Relaxed surfaces of TaNi2Te2 (Pnma)

Miller indices refer to the conventional cell with roughly a = 6.5 Å, b = 3.6 Å, c = 17.6 Å. A slab's termination, or an adsorbate's site, needn't be the most stable one. Unless it was free, the lattice is the bulk crystal's, which may come from another functional.

A (010) slab (24 Ni, 12 Ta and 24 Te atoms), relaxed in RPBE:
60
Lattice="6.4444 0 0 0 18.0842 0 0 0 23.8172" pbc="T T F"
Te 1.479 12 6.316
Te 4.701 15.127 6.316
Te 3.597 3.333 6.353
Te 0.374 5.709 6.353
Ni 5.879 3.622 7.492
Ni 2.656 5.42 7.492
Ta 5.828 13.136 7.799
Ta 2.606 13.991 7.799
Ni 1.975 3.051 8.198
Ni 5.198 5.991 8.198
Te 5.643 10.698 9.082
Te 2.42 16.428 9.082
Te 0.085 1.893 9.152
Te 3.307 7.149 9.152
Ni 1.34 12.264 9.187
Ni 4.562 14.862 9.187
Ta 4.088 4.002 9.278
Ta 0.866 5.04 9.278
Ni 3.87 12.479 9.388
Ni 0.648 14.648 9.388
Ni 1.844 3.323 10.915
Ni 5.066 5.719 10.915
Te 3.755 1.675 11.012
Te 0.533 7.367 11.012
Te 2.527 10.985 10.976
Te 5.75 16.142 10.976
Ta 5.922 13.054 11.083
Ta 2.699 14.072 11.083
Ni 5.762 3.349 11.206
Ni 2.54 5.693 11.206
Ni 3.904 12.391 12.611
Ni 0.682 14.735 12.611
Ta 3.745 4.012 12.734
Ta 0.523 5.03 12.734
Te 0.695 1.943 12.841
Te 3.917 7.1 12.841
Te 5.911 10.717 12.805
Te 2.689 16.409 12.805
Ni 1.378 12.365 12.902
Ni 4.6 14.761 12.902
Ni 5.797 3.436 14.429
Ni 2.574 5.606 14.429
Ta 5.579 13.045 14.54
Ta 2.356 14.082 14.54
Ni 1.882 3.222 14.63
Ni 5.104 5.82 14.63
Te 4.024 1.656 14.735
Te 0.802 7.386 14.735
Te 3.137 10.935 14.665
Te 6.359 16.191 14.665
Ni 1.247 12.093 15.62
Ni 4.469 15.033 15.62
Ta 3.838 4.094 16.018
Ta 0.616 4.948 16.018
Ni 3.788 12.664 16.325
Ni 0.566 14.462 16.325
Te 1.743 2.957 17.501
Te 4.965 6.085 17.501
Te 6.07 12.375 17.464
Te 2.848 14.751 17.464

A (010) slab with H added as an adsorbate (1 H, 24 Ni, 12 Ta and 24 Te atoms), relaxed in RPBE with the first 40 atoms held:
61
Lattice="6.4444 0 0 0 18.0842 0 0 0 23.8172" pbc="T T F"
Te 3.597 3.333 5.103
Te 0.374 5.709 5.103
Te 1.479 12 5.066
Te 4.701 15.127 5.066
Ni 5.879 3.622 6.242
Ni 2.656 5.42 6.242
Ta 5.828 13.136 6.549
Ta 2.606 13.991 6.549
Ni 1.975 3.051 6.948
Ni 5.198 5.991 6.948
Te 5.643 10.698 7.832
Te 2.42 16.428 7.832
Te 0.085 1.893 7.902
Te 3.307 7.149 7.902
Ni 1.34 12.264 7.937
Ni 4.562 14.862 7.937
Ta 4.088 4.002 8.028
Ta 0.866 5.04 8.028
Ni 3.87 12.479 8.138
Ni 0.648 14.648 8.138
Ni 1.844 3.323 9.665
Ni 5.066 5.719 9.665
Te 2.527 10.985 9.726
Te 5.75 16.142 9.726
Te 3.755 1.675 9.762
Te 0.533 7.367 9.762
Ta 5.922 13.054 9.833
Ta 2.699 14.072 9.833
Ni 5.762 3.349 9.956
Ni 2.54 5.693 9.956
Ni 3.904 12.391 11.361
Ni 0.682 14.735 11.361
Ta 3.745 4.012 11.484
Ta 0.523 5.03 11.484
Te 0.695 1.943 11.591
Te 3.917 7.1 11.591
Te 5.911 10.717 11.555
Te 2.689 16.409 11.555
Ni 1.378 12.365 11.652
Ni 4.6 14.761 11.652
Ni 5.852 3.389 13.219
Ni 2.516 5.707 13.233
Ni 5.093 5.66 13.164
Ni 1.914 3.243 13.341
Ta 5.577 13.041 13.29
Ta 2.355 14.084 13.29
Te 3.133 10.931 13.413
Te 6.356 16.192 13.414
Te 4.007 1.716 13.478
Te 0.546 7.357 13.57
Ni 1.248 12.095 14.369
Ni 4.47 15.029 14.371
Ta 3.847 4.187 14.85
Ta 0.585 4.899 14.846
H 2.503 5.615 15.014
Ni 3.787 12.659 15.072
Ni 0.566 14.464 15.073
Te 1.806 2.715 16.036
Te 6.069 12.377 16.211
Te 2.848 14.746 16.213
Te 5.283 5.058 17.001

A (010) slab with H added as an adsorbate (1 H, 24 Ni, 12 Ta and 24 Te atoms), relaxed in RPBE with the first 40 atoms held:
61
Lattice="6.4444 0 0 0 18.0842 0 0 0 23.8172" pbc="T T F"
Te 3.597 3.333 5.103
Te 0.374 5.709 5.103
Te 1.479 12 5.066
Te 4.701 15.127 5.066
Ni 5.879 3.622 6.242
Ni 2.656 5.42 6.242
Ta 5.828 13.136 6.549
Ta 2.606 13.991 6.549
Ni 1.975 3.051 6.948
Ni 5.198 5.991 6.948
Te 5.643 10.698 7.832
Te 2.42 16.428 7.832
Te 0.085 1.893 7.902
Te 3.307 7.149 7.902
Ni 1.34 12.264 7.937
Ni 4.562 14.862 7.937
Ta 4.088 4.002 8.028
Ta 0.866 5.04 8.028
Ni 3.87 12.479 8.138
Ni 0.648 14.648 8.138
Ni 1.844 3.323 9.665
Ni 5.066 5.719 9.665
Te 2.527 10.985 9.726
Te 5.75 16.142 9.726
Te 3.755 1.675 9.762
Te 0.533 7.367 9.762
Ta 5.922 13.054 9.833
Ta 2.699 14.072 9.833
Ni 5.762 3.349 9.956
Ni 2.54 5.693 9.956
Ni 3.904 12.391 11.361
Ni 0.682 14.735 11.361
Ta 3.745 4.012 11.484
Ta 0.523 5.03 11.484
Te 0.695 1.943 11.591
Te 3.917 7.1 11.591
Te 5.911 10.717 11.555
Te 2.689 16.409 11.555
Ni 1.378 12.365 11.652
Ni 4.6 14.761 11.652
Ni 5.829 3.385 13.171
Ni 5.121 5.7 13.217
Ni 2.52 5.663 13.301
Ta 5.577 13.041 13.289
Ta 2.356 14.083 13.29
Te 4.002 1.687 13.439
Ni 1.916 3.236 13.359
Te 3.134 10.931 13.412
Te 6.357 16.192 13.414
Te 0.631 7.337 13.784
H 3.791 5.986 14.427
Ni 1.248 12.095 14.369
Ni 4.47 15.029 14.371
Ta 0.539 4.824 14.844
Ta 3.925 4.115 14.869
Ni 3.786 12.658 15.072
Ni 0.566 14.464 15.073
Te 1.863 2.753 16.106
Te 6.069 12.377 16.21
Te 2.848 14.745 16.212
Te 5.322 4.826 17.087

A (010) slab with H added as an adsorbate (1 H, 24 Ni, 12 Ta and 24 Te atoms), relaxed in RPBE with the first 40 atoms held:
61
Lattice="6.4444 0 0 0 18.0842 0 0 0 23.8172" pbc="T T F"
Te 3.597 3.333 5.103
Te 0.374 5.709 5.103
Te 1.479 12 5.066
Te 4.701 15.127 5.066
Ni 5.879 3.622 6.242
Ni 2.656 5.42 6.242
Ta 5.828 13.136 6.549
Ta 2.606 13.991 6.549
Ni 1.975 3.051 6.948
Ni 5.198 5.991 6.948
Te 5.643 10.698 7.832
Te 2.42 16.428 7.832
Te 0.085 1.893 7.902
Te 3.307 7.149 7.902
Ni 1.34 12.264 7.937
Ni 4.562 14.862 7.937
Ta 4.088 4.002 8.028
Ta 0.866 5.04 8.028
Ni 3.87 12.479 8.138
Ni 0.648 14.648 8.138
Ni 1.844 3.323 9.665
Ni 5.066 5.719 9.665
Te 2.527 10.985 9.726
Te 5.75 16.142 9.726
Te 3.755 1.675 9.762
Te 0.533 7.367 9.762
Ta 5.922 13.054 9.833
Ta 2.699 14.072 9.833
Ni 5.762 3.349 9.956
Ni 2.54 5.693 9.956
Ni 3.904 12.391 11.361
Ni 0.682 14.735 11.361
Ta 3.745 4.012 11.484
Ta 0.523 5.03 11.484
Te 0.695 1.943 11.591
Te 3.917 7.1 11.591
Te 5.911 10.717 11.555
Te 2.689 16.409 11.555
Ni 1.378 12.365 11.652
Ni 4.6 14.761 11.652
Ni 5.713 3.376 13.032
Ni 1.852 3.35 13.243
Ni 2.603 5.631 13.185
Ta 5.577 13.043 13.29
Ta 2.355 14.085 13.29
Ni 5.096 5.784 13.352
Te 3.132 10.934 13.413
Te 6.355 16.195 13.413
Te 0.756 7.267 13.531
Te 3.816 1.704 13.635
Ni 1.247 12.098 14.371
Ni 4.469 15.031 14.37
Ta 3.792 4.168 14.877
Ta 0.481 4.756 14.874
Ni 3.787 12.661 15.073
Ni 0.564 14.467 15.072
H 5.545 3.583 15.511
Te 4.945 6.446 15.963
Te 6.069 12.38 16.213
Te 2.846 14.749 16.211
Te 2.006 3.991 17.006

A (010) slab with H added as an adsorbate (1 H, 24 Ni, 12 Ta and 24 Te atoms), relaxed in RPBE with the first 40 atoms held:
61
Lattice="6.4444 0 0 0 18.0842 0 0 0 23.8172" pbc="T T F"
Te 3.597 3.333 5.103
Te 0.374 5.709 5.103
Te 1.479 12 5.066
Te 4.701 15.127 5.066
Ni 5.879 3.622 6.242
Ni 2.656 5.42 6.242
Ta 5.828 13.136 6.549
Ta 2.606 13.991 6.549
Ni 1.975 3.051 6.948
Ni 5.198 5.991 6.948
Te 5.643 10.698 7.832
Te 2.42 16.428 7.832
Te 0.085 1.893 7.902
Te 3.307 7.149 7.902
Ni 1.34 12.264 7.937
Ni 4.562 14.862 7.937
Ta 4.088 4.002 8.028
Ta 0.866 5.04 8.028
Ni 3.87 12.479 8.138
Ni 0.648 14.648 8.138
Ni 1.844 3.323 9.665
Ni 5.066 5.719 9.665
Te 2.527 10.985 9.726
Te 5.75 16.142 9.726
Te 3.755 1.675 9.762
Te 0.533 7.367 9.762
Ta 5.922 13.054 9.833
Ta 2.699 14.072 9.833
Ni 5.762 3.349 9.956
Ni 2.54 5.693 9.956
Ni 3.904 12.391 11.361
Ni 0.682 14.735 11.361
Ta 3.745 4.012 11.484
Ta 0.523 5.03 11.484
Te 0.695 1.943 11.591
Te 3.917 7.1 11.591
Te 5.911 10.717 11.555
Te 2.689 16.409 11.555
Ni 1.378 12.365 11.652
Ni 4.6 14.761 11.652
Ni 5.729 3.426 13.118
Ni 2.575 5.609 13.113
Ta 5.579 13.042 13.289
Ta 2.357 14.084 13.289
Ni 1.85 3.265 13.375
Ni 5.123 5.807 13.397
Te 0.779 7.385 13.424
Te 3.136 10.932 13.414
Te 6.358 16.192 13.414
Te 3.991 1.641 13.489
Ni 1.249 12.095 14.369
Ni 4.471 15.03 14.37
Ta 3.809 4.093 14.747
Ta 0.662 5.039 14.884
Ni 3.788 12.66 15.073
Ni 0.566 14.464 15.074
H 1.587 6.07 16.017
Te 1.684 2.847 16.142
Te 6.071 12.377 16.21
Te 2.849 14.747 16.212
Te 4.913 6.008 16.311

A (010) slab with S added as an adsorbate (24 Ni, 1 S, 12 Ta and 24 Te atoms), relaxed in RPBE with the first 40 atoms held:
61
Lattice="6.4444 0 0 0 18.0842 0 0 0 23.8172" pbc="T T F"
Te 3.597 3.333 5.103
Te 0.374 5.709 5.103
Te 1.479 12 5.066
Te 4.701 15.127 5.066
Ni 5.879 3.622 6.242
Ni 2.656 5.42 6.242
Ta 5.828 13.136 6.549
Ta 2.606 13.991 6.549
Ni 1.975 3.051 6.948
Ni 5.198 5.991 6.948
Te 5.643 10.698 7.832
Te 2.42 16.428 7.832
Te 0.085 1.893 7.902
Te 3.307 7.149 7.902
Ni 1.34 12.264 7.937
Ni 4.562 14.862 7.937
Ta 4.088 4.002 8.028
Ta 0.866 5.04 8.028
Ni 3.87 12.479 8.138
Ni 0.648 14.648 8.138
Ni 1.844 3.323 9.665
Ni 5.066 5.719 9.665
Te 2.527 10.985 9.726
Te 5.75 16.142 9.726
Te 3.755 1.675 9.762
Te 0.533 7.367 9.762
Ta 5.922 13.054 9.833
Ta 2.699 14.072 9.833
Ni 5.762 3.349 9.956
Ni 2.54 5.693 9.956
Ni 3.904 12.391 11.361
Ni 0.682 14.735 11.361
Ta 3.745 4.012 11.484
Ta 0.523 5.03 11.484
Te 0.695 1.943 11.591
Te 3.917 7.1 11.591
Te 5.911 10.717 11.555
Te 2.689 16.409 11.555
Ni 1.378 12.365 11.652
Ni 4.6 14.761 11.652
Ni 1.837 3.407 13.213
Ni 2.602 5.672 13.181
Ni 5.717 3.279 13.251
Ni 5.147 5.754 13.312
Ta 5.577 13.042 13.29
Ta 2.354 14.086 13.29
Te 0.74 7.341 13.431
Te 3.133 10.934 13.413
Te 6.356 16.195 13.413
Te 3.682 1.701 13.475
Ni 1.248 12.098 14.371
Ni 4.47 15.031 14.369
Ta 3.824 4.167 14.885
Ta 0.636 4.845 14.913
Ni 3.787 12.662 15.073
Ni 0.564 14.467 15.073
S 5.86 2.902 15.583
Te 5.012 6.538 15.848
Te 6.069 12.38 16.212
Te 2.847 14.749 16.211
Te 2.251 4.544 17.127

A (010) slab with S added as an adsorbate (24 Ni, 1 S, 12 Ta and 24 Te atoms), relaxed in RPBE with the first 40 atoms held:
61
Lattice="6.4444 0 0 0 18.0842 0 0 0 23.8172" pbc="T T F"
Te 3.597 3.333 5.103
Te 0.374 5.709 5.103
Te 1.479 12 5.066
Te 4.701 15.127 5.066
Ni 5.879 3.622 6.242
Ni 2.656 5.42 6.242
Ta 5.828 13.136 6.549
Ta 2.606 13.991 6.549
Ni 1.975 3.051 6.948
Ni 5.198 5.991 6.948
Te 5.643 10.698 7.832
Te 2.42 16.428 7.832
Te 0.085 1.893 7.902
Te 3.307 7.149 7.902
Ni 1.34 12.264 7.937
Ni 4.562 14.862 7.937
Ta 4.088 4.002 8.028
Ta 0.866 5.04 8.028
Ni 3.87 12.479 8.138
Ni 0.648 14.648 8.138
Ni 1.844 3.323 9.665
Ni 5.066 5.719 9.665
Te 2.527 10.985 9.726
Te 5.75 16.142 9.726
Te 3.755 1.675 9.762
Te 0.533 7.367 9.762
Ta 5.922 13.054 9.833
Ta 2.699 14.072 9.833
Ni 5.762 3.349 9.956
Ni 2.54 5.693 9.956
Ni 3.904 12.391 11.361
Ni 0.682 14.735 11.361
Ta 3.745 4.012 11.484
Ta 0.523 5.03 11.484
Te 0.695 1.943 11.591
Te 3.917 7.1 11.591
Te 5.911 10.717 11.555
Te 2.689 16.409 11.555
Ni 1.378 12.365 11.652
Ni 4.6 14.761 11.652
Ni 5.83 3.371 13.164
Ni 5.054 5.634 13.199
Ni 1.925 3.284 13.321
Ni 2.518 5.747 13.306
Ta 5.576 13.041 13.29
Ta 2.355 14.084 13.29
Te 3.974 1.705 13.438
Te 0.488 7.31 13.447
Te 3.133 10.932 13.413
Te 6.356 16.192 13.414
Ni 1.248 12.096 14.369
Ni 4.47 15.029 14.369
Ta 3.909 4.164 14.918
Ta 0.554 4.814 14.921
Ni 3.787 12.66 15.073
Ni 0.565 14.465 15.074
Te 1.808 2.532 15.905
Te 2.642 6.475 15.868
Te 6.07 12.377 16.21
Te 2.848 14.747 16.212
S 5.439 4.505 16.715

A (010) slab (24 Ni, 12 Ta and 24 Te atoms), relaxed in RPBE with the first 40 atoms held:
60
Lattice="6.4444 0 0 0 18.0842 0 0 0 23.8172" pbc="T T F"
Te 3.597 3.333 5.103
Te 0.374 5.709 5.103
Te 1.479 12 5.066
Te 4.701 15.127 5.066
Ni 5.879 3.622 6.242
Ni 2.656 5.42 6.242
Ta 5.828 13.136 6.549
Ta 2.606 13.991 6.549
Ni 1.975 3.051 6.948
Ni 5.198 5.991 6.948
Te 5.643 10.698 7.832
Te 2.42 16.428 7.832
Te 0.085 1.893 7.902
Te 3.307 7.149 7.902
Ni 1.34 12.264 7.937
Ni 4.562 14.862 7.937
Ta 4.088 4.002 8.028
Ta 0.866 5.04 8.028
Ni 3.87 12.479 8.138
Ni 0.648 14.648 8.138
Ni 1.844 3.323 9.665
Ni 5.066 5.719 9.665
Te 2.527 10.985 9.726
Te 5.75 16.142 9.726
Te 3.755 1.675 9.762
Te 0.533 7.367 9.762
Ta 5.922 13.054 9.833
Ta 2.699 14.072 9.833
Ni 5.762 3.349 9.956
Ni 2.54 5.693 9.956
Ni 3.904 12.391 11.361
Ni 0.682 14.735 11.361
Ta 3.745 4.012 11.484
Ta 0.523 5.03 11.484
Te 0.695 1.943 11.591
Te 3.917 7.1 11.591
Te 5.911 10.717 11.555
Te 2.689 16.409 11.555
Ni 1.378 12.365 11.652
Ni 4.6 14.761 11.652
Ni 1.905 3.345 13.159
Ni 5.764 3.376 13.215
Ni 2.597 5.652 13.189
Ta 5.577 13.043 13.29
Ta 2.356 14.084 13.29
Ni 5.12 5.778 13.364
Te 3.135 10.934 13.414
Te 6.357 16.192 13.414
Te 0.77 7.335 13.485
Te 3.896 1.681 13.66
Ni 1.248 12.096 14.37
Ni 4.47 15.03 14.37
Ta 3.743 4.15 14.834
Ta 0.654 4.847 14.789
Ni 3.788 12.661 15.074
Ni 0.565 14.465 15.074
Te 5.058 6.173 16.14
Te 6.07 12.377 16.212
Te 2.848 14.747 16.213
Te 1.971 3.768 16.932
